Relaxed structures from a DFT study of C2H2 adsorbed on Ru(10-11)

They can include metastable forms and reference structures, such as a clean host or a free molecule. Learned potentials proposed many of the starting structures, and made any amorphous part.

A slab (C2H2Ru56), relaxed in rev-vdW-DF2 with the first 28 atoms held:
60
Lattice="9.7555 0 0 -4.8777 9.4871 0 0 0 22.5" pbc="T T F"
Ru 3.493 0 6
Ru 8.371 1.355 6
Ru 3.493 2.711 6
Ru -1.385 4.066 6
Ru 3.493 5.421 6
Ru -1.385 6.777 6
Ru 3.493 8.132 6
Ru 0.866 0 6.343
Ru 5.743 1.355 6.343
Ru 0.866 2.711 6.343
Ru 5.744 4.066 6.343
Ru 0.866 5.421 6.343
Ru 5.744 6.777 6.343
Ru 0.866 8.132 6.343
Ru 7.241 0 8.058
Ru 2.363 1.355 8.058
Ru 7.241 2.711 8.058
Ru 2.363 4.066 8.058
Ru -2.515 5.421 8.058
Ru 2.363 6.777 8.058
Ru -2.515 8.132 8.058
Ru 4.614 0 8.401
Ru -0.264 1.355 8.401
Ru 4.614 2.711 8.401
Ru -0.264 4.066 8.401
Ru 4.614 5.421 8.401
Ru -0.264 6.777 8.401
Ru 4.614 8.132 8.401
Ru 1.219 0.005 10.143
Ru 1.219 2.719 10.128
Ru 1.239 5.419 10.147
Ru 6.131 6.798 10.101
Ru 6.086 1.374 10.168
Ru 6.1 4.08 10.169
Ru 1.221 8.131 10.159
Ru 8.341 0 10.483
Ru 3.474 1.368 10.495
Ru 8.338 2.712 10.476
Ru 3.47 4.066 10.494
Ru -1.393 5.43 10.474
Ru 3.483 6.768 10.494
Ru -1.396 8.141 10.479
Ru 0.101 1.341 12.132
Ru 0.129 4.071 12.129
Ru 0.163 6.76 12.148
Ru 5.014 8.137 12.126
Ru 4.991 2.749 12.235
Ru 5.036 5.452 12.167
Ru 0.134 9.478 12.15
Ru 7.211 1.363 12.434
Ru 7.276 4.063 12.436
Ru -2.518 6.783 12.408
Ru 2.345 8.143 12.431
Ru -2.547 9.468 12.416
Ru 2.295 2.596 12.461
Ru 2.363 5.427 12.552
C 3.273 3.639 13.849
C 4.182 4.695 13.812
H 2.93 3.254 14.83
H 4.553 5.116 14.759

A slab (C2H2Ru56), relaxed in rev-vdW-DF2 with the first 28 atoms held:
60
Lattice="9.7555 0 0 -4.8777 9.4871 0 0 0 22.5" pbc="T T F"
Ru 3.493 0 6
Ru 8.371 1.355 6
Ru 3.493 2.711 6
Ru -1.385 4.066 6
Ru 3.493 5.421 6
Ru -1.385 6.777 6
Ru 3.493 8.132 6
Ru 0.866 0 6.343
Ru 5.743 1.355 6.343
Ru 0.866 2.711 6.343
Ru 5.744 4.066 6.343
Ru 0.866 5.421 6.343
Ru 5.744 6.777 6.343
Ru 0.866 8.132 6.343
Ru 7.241 0 8.058
Ru 2.363 1.355 8.058
Ru 7.241 2.711 8.058
Ru 2.363 4.066 8.058
Ru -2.515 5.421 8.058
Ru 2.363 6.777 8.058
Ru -2.515 8.132 8.058
Ru 4.614 0 8.401
Ru -0.264 1.355 8.401
Ru 4.614 2.711 8.401
Ru -0.264 4.066 8.401
Ru 4.614 5.421 8.401
Ru -0.264 6.777 8.401
Ru 4.614 8.132 8.401
Ru 6.106 1.363 10.147
Ru 1.222 8.14 10.145
Ru -3.646 9.486 10.147
Ru 1.228 2.731 10.16
Ru 6.092 4.073 10.155
Ru 1.221 5.43 10.154
Ru 6.098 6.786 10.157
Ru 3.471 1.376 10.469
Ru -1.391 2.704 10.487
Ru 3.477 4.089 10.481
Ru -1.408 5.429 10.489
Ru 3.479 6.785 10.5
Ru -1.4 8.125 10.467
Ru 3.488 9.48 10.489
Ru 5.006 0.007 12.133
Ru 5.002 2.718 12.135
Ru 0.119 4.103 12.143
Ru 0.131 6.785 12.145
Ru 0.101 1.388 12.182
Ru 5.012 5.423 12.152
Ru 5.007 8.159 12.202
Ru 7.192 1.361 12.421
Ru 7.219 4.061 12.428
Ru 2.342 5.422 12.431
Ru -2.513 6.745 12.422
Ru 2.323 8.141 12.42
Ru 2.35 2.714 12.474
Ru -2.464 9.469 12.473
C 0.74 0.03 13.793
C 1.402 1.303 13.855
H -4.496 9.054 14.724
H 1.533 1.801 14.827

A slab (C2H2Ru56), relaxed in rev-vdW-DF2 with the first 28 atoms held:
60
Lattice="9.7555 0 0 -4.8777 9.4871 0 0 0 22.5" pbc="T T F"
Ru 3.493 0 6
Ru 8.371 1.355 6
Ru 3.493 2.711 6
Ru -1.385 4.066 6
Ru 3.493 5.421 6
Ru -1.385 6.777 6
Ru 3.493 8.132 6
Ru 0.866 0 6.343
Ru 5.743 1.355 6.343
Ru 0.866 2.711 6.343
Ru 5.744 4.066 6.343
Ru 0.866 5.421 6.343
Ru 5.744 6.777 6.343
Ru 0.866 8.132 6.343
Ru 7.241 0 8.058
Ru 2.363 1.355 8.058
Ru 7.241 2.711 8.058
Ru 2.363 4.066 8.058
Ru -2.515 5.421 8.058
Ru 2.363 6.777 8.058
Ru -2.515 8.132 8.058
Ru 4.614 0 8.401
Ru -0.264 1.355 8.401
Ru 4.614 2.711 8.401
Ru -0.264 4.066 8.401
Ru 4.614 5.421 8.401
Ru -0.264 6.777 8.401
Ru 4.614 8.132 8.401
Ru 1.236 5.428 10.148
Ru 1.218 0.006 10.152
Ru 6.097 1.365 10.153
Ru 1.225 2.726 10.155
Ru 6.112 4.07 10.16
Ru 6.113 6.788 10.162
Ru 1.224 8.132 10.154
Ru 8.347 0.011 10.483
Ru 3.471 1.355 10.483
Ru 8.359 2.709 10.482
Ru 3.496 4.072 10.484
Ru -1.388 5.425 10.471
Ru 3.495 6.78 10.481
Ru -1.397 8.143 10.485
Ru 0.133 1.374 12.143
Ru 4.985 2.688 12.143
Ru 0.146 4.064 12.136
Ru 0.148 6.787 12.134
Ru 4.986 8.168 12.14
Ru 0.135 9.483 12.143
Ru 5.038 5.431 12.172
Ru 2.341 0.023 12.422
Ru 7.22 1.352 12.426
Ru 2.346 2.726 12.431
Ru 2.351 5.429 12.419
Ru 2.343 8.131 12.429
Ru 7.247 3.975 12.508
Ru -2.51 6.886 12.512
C -2.104 5.432 13.897
C 6.236 5.418 13.893
H -1.416 5.433 14.746
H 5.636 5.407 14.813

A slab (C2H2Ru56), relaxed in rev-vdW-DF2 with the first 28 atoms held:
60
Lattice="9.7555 0 0 -4.8777 9.4871 0 0 0 22.5" pbc="T T F"
Ru 3.493 0 6
Ru 8.371 1.355 6
Ru 3.493 2.711 6
Ru -1.385 4.066 6
Ru 3.493 5.421 6
Ru -1.385 6.777 6
Ru 3.493 8.132 6
Ru 0.866 0 6.343
Ru 5.743 1.355 6.343
Ru 0.866 2.711 6.343
Ru 5.744 4.066 6.343
Ru 0.866 5.421 6.343
Ru 5.744 6.777 6.343
Ru 0.866 8.132 6.343
Ru 7.241 0 8.058
Ru 2.363 1.355 8.058
Ru 7.241 2.711 8.058
Ru 2.363 4.066 8.058
Ru -2.515 5.421 8.058
Ru 2.363 6.777 8.058
Ru -2.515 8.132 8.058
Ru 4.614 0 8.401
Ru -0.264 1.355 8.401
Ru 4.614 2.711 8.401
Ru -0.264 4.066 8.401
Ru 4.614 5.421 8.401
Ru -0.264 6.777 8.401
Ru 4.614 8.132 8.401
Ru 6.101 1.359 10.131
Ru 6.094 4.077 10.146
Ru 6.134 6.77 10.102
Ru 1.237 8.146 10.146
Ru 1.206 2.706 10.171
Ru 1.223 5.438 10.158
Ru -3.656 9.483 10.168
Ru 8.348 0.006 10.494
Ru 3.464 1.366 10.478
Ru 8.35 2.711 10.496
Ru 3.461 4.077 10.483
Ru -1.393 5.421 10.48
Ru 3.484 6.796 10.494
Ru -1.395 8.137 10.472
Ru 5.004 0.007 12.128
Ru 4.983 2.735 12.132
Ru 5.012 5.428 12.127
Ru 0.161 6.804 12.146
Ru 0.12 1.336 12.214
Ru 0.134 4.086 12.152
Ru 5.035 8.118 12.175
Ru 2.394 0.014 12.435
Ru 2.338 2.718 12.434
Ru 7.211 4.097 12.417
Ru 2.346 5.421 12.434
Ru -2.517 6.784 12.409
Ru 7.183 1.483 12.465
Ru 2.358 8.134 12.549
C 4.153 8.85 13.82
C 8.074 0.374 13.867
H 7.692 0.719 14.846
H 4.522 8.414 14.762

A slab (C2H2Ru56), relaxed in rev-vdW-DF2 with the first 28 atoms held:
60
Lattice="9.7555 0 0 -4.8777 9.4871 0 0 0 22.5" pbc="T T F"
Ru 3.493 0 6
Ru 8.371 1.355 6
Ru 3.493 2.711 6
Ru -1.385 4.066 6
Ru 3.493 5.421 6
Ru -1.385 6.777 6
Ru 3.493 8.132 6
Ru 0.866 0 6.343
Ru 5.743 1.355 6.343
Ru 0.866 2.711 6.343
Ru 5.744 4.066 6.343
Ru 0.866 5.421 6.343
Ru 5.744 6.777 6.343
Ru 0.866 8.132 6.343
Ru 7.241 0 8.058
Ru 2.363 1.355 8.058
Ru 7.241 2.711 8.058
Ru 2.363 4.066 8.058
Ru -2.515 5.421 8.058
Ru 2.363 6.777 8.058
Ru -2.515 8.132 8.058
Ru 4.614 0 8.401
Ru -0.264 1.355 8.401
Ru 4.614 2.711 8.401
Ru -0.264 4.066 8.401
Ru 4.614 5.421 8.401
Ru -0.264 6.777 8.401
Ru 4.614 8.132 8.401
Ru 6.104 1.358 10.148
Ru 1.219 2.718 10.137
Ru 6.113 4.072 10.147
Ru 1.219 5.427 10.137
Ru 1.216 0.009 10.154
Ru 6.102 6.79 10.151
Ru 1.214 8.137 10.154
Ru 8.35 0.006 10.497
Ru 3.47 1.361 10.485
Ru 8.348 2.715 10.49
Ru 3.474 4.071 10.463
Ru -1.41 5.426 10.49
Ru 3.47 6.783 10.484
Ru -1.406 8.136 10.499
Ru 0.116 4.069 12.142
Ru 5.012 8.148 12.146
Ru 0.136 9.485 12.144
Ru 0.148 1.372 12.151
Ru 5.009 2.69 12.193
Ru 5.005 5.455 12.189
Ru 0.146 6.772 12.151
Ru 2.344 0.009 12.429
Ru 7.245 1.316 12.431
Ru 2.341 5.42 12.447
Ru -2.514 6.83 12.432
Ru 2.339 8.133 12.43
Ru 2.341 2.727 12.453
Ru 7.242 4.073 12.478
C 4 4.062 13.546
C 5.458 4.081 13.745
H 3.431 4.049 14.496
H 5.838 4.084 14.778
